Relaxed surfaces of LiBiO3 (C2/m)

Miller indices refer to the conventional cell with roughly a = 5.6 Å, b = 9.4 Å, c = 5.3 Å, beta = 113.9°. A slab's termination, or an adsorbate's site, needn't be the most stable one. Unless it was free, the lattice is the bulk crystal's, which may come from another functional.

A (001) slab (6 Bi, 6 Li and 18 O atoms), relaxed in r2SCAN:
30
Lattice="5.5188 0 0 -2.6882 4.8198 0 0 0 27.4622" pbc="T T F"
Li 0.013 0.022 7.434
O 1.021 1.739 7.76
O 3.761 3.131 7.771
O 0.902 4.81 7.771
Bi 2.802 1.608 8.888
Bi 0.04 3.23 8.888
O 1.94 0.018 9.985
O -0.93 1.703 9.985
O 1.818 3.095 10.081
Li 0.046 0.078 10.587
Li 1.708 2.908 12.054
O 2.776 4.727 12.548
O 2.669 1.273 12.632
O -0.188 2.951 12.632
Bi 4.461 1.379 13.731
Bi -0.969 4.567 13.731
O 3.68 2.995 14.83
O 0.823 4.673 14.83
O 0.716 1.219 14.914
Li 1.784 3.038 15.408
Li 0.615 1.048 16.876
O 1.674 2.851 17.382
O 4.24 1.108 17.477
O -1.097 4.243 17.477
Bi 3.452 2.716 18.574
Bi 0.69 4.338 18.574
O 2.59 1.136 19.691
O -0.269 2.815 19.691
O 2.471 4.207 19.702
Li 0.648 1.104 20.028
